Relaxed structures: P21/m HfS3(001) on R-3c Al2O3(01-12)

4 cells of HfS3(001) on 3 of Al2O3(01-12), with [100] along [01-1-1]; the film is strained by +0.4% and −0.8% in the plane and +0.5% along its normal. The learned potential PET-MAD placed the film on the substrate, for up to three pairs of terminations. DFT then relaxed up to 6 Å on each side of the interface, with the rest of the substrate held and the rest of the film rigid, and the same atoms of each slab alone.

The strained slab of P21/m HfS3(001) alone (24 Hf and 72 S atoms), relaxed in r2SCAN+rVV10:
96
Lattice="0 5.1145 0 -14.2472 0 0 0 0 38.4" pbc="T T F"
S -13.976 1.94 7.297
S -10.415 1.94 7.297
S -6.853 1.94 7.297
S -3.291 1.94 7.297
S -13.98 4.023 7.299
S -10.418 4.023 7.3
S -6.857 4.023 7.3
S -3.295 4.023 7.299
Hf -12.197 2.981 8.861
Hf -8.636 2.98 8.861
Hf -5.074 2.98 8.861
Hf -1.512 2.981 8.861
S -12.197 0.423 9.758
S -8.635 0.423 9.758
S -5.073 0.423 9.758
S -1.512 0.423 9.758
S -13.978 2.98 10.722
S -10.416 2.98 10.722
S -6.854 2.98 10.722
S -3.292 2.98 10.722
Hf -13.978 0.422 11.618
Hf -10.416 0.422 11.618
Hf -6.854 0.422 11.618
Hf -3.292 0.422 11.618
S -12.197 1.466 13.174
S -8.635 1.466 13.174
S -5.073 1.466 13.174
S -1.512 1.466 13.174
S -12.197 4.506 13.189
S -8.635 4.506 13.189
S -5.073 4.506 13.189
S -1.511 4.506 13.189
S -13.978 0.751 16.268
S -10.416 0.751 16.268
S -6.854 0.751 16.268
S -3.292 0.751 16.268
S -13.977 2.826 16.253
S -10.416 2.826 16.253
S -6.854 2.826 16.253
S -3.292 2.826 16.253
Hf -12.197 1.796 17.823
Hf -8.635 1.796 17.823
Hf -5.073 1.796 17.823
Hf -1.511 1.796 17.823
S -12.197 4.353 18.718
S -8.635 4.353 18.718
S -5.073 4.353 18.718
S -1.511 4.353 18.718
S -13.977 1.797 19.683
S -10.416 1.797 19.683
S -6.854 1.797 19.683
S -3.292 1.797 19.683
Hf -13.978 4.353 20.578
Hf -10.416 4.353 20.578
Hf -6.854 4.353 20.578
Hf -3.292 4.353 20.578
S -12.197 0.284 22.133
S -8.635 0.284 22.133
S -5.073 0.284 22.133
S -1.512 0.284 22.133
S -12.197 3.324 22.148
S -8.635 3.324 22.148
S -5.073 3.324 22.148
S -1.511 3.324 22.148
S -13.977 1.643 25.212
S -10.416 1.643 25.212
S -6.854 1.643 25.212
S -3.292 1.643 25.212
S -13.978 4.683 25.227
S -10.416 4.683 25.227
S -6.854 4.683 25.227
S -3.292 4.683 25.227
Hf -12.197 0.614 26.783
Hf -8.635 0.614 26.783
Hf -5.073 0.614 26.783
Hf -1.511 0.614 26.783
S -12.198 3.17 27.671
S -8.636 3.17 27.671
S -5.074 3.17 27.671
S -1.512 3.17 27.671
S -13.979 0.615 28.634
S -10.417 0.615 28.634
S -6.855 0.615 28.634
S -3.293 0.615 28.634
Hf -13.979 3.172 29.526
Hf -10.417 3.172 29.526
Hf -6.856 3.172 29.526
Hf -3.294 3.172 29.526
S -12.195 2.135 31.093
S -8.633 2.135 31.093
S -5.071 2.135 31.093
S -1.509 2.135 31.093
S -12.202 4.212 31.084
S -8.64 4.212 31.084
S -5.078 4.212 31.084
S -1.516 4.212 31.084
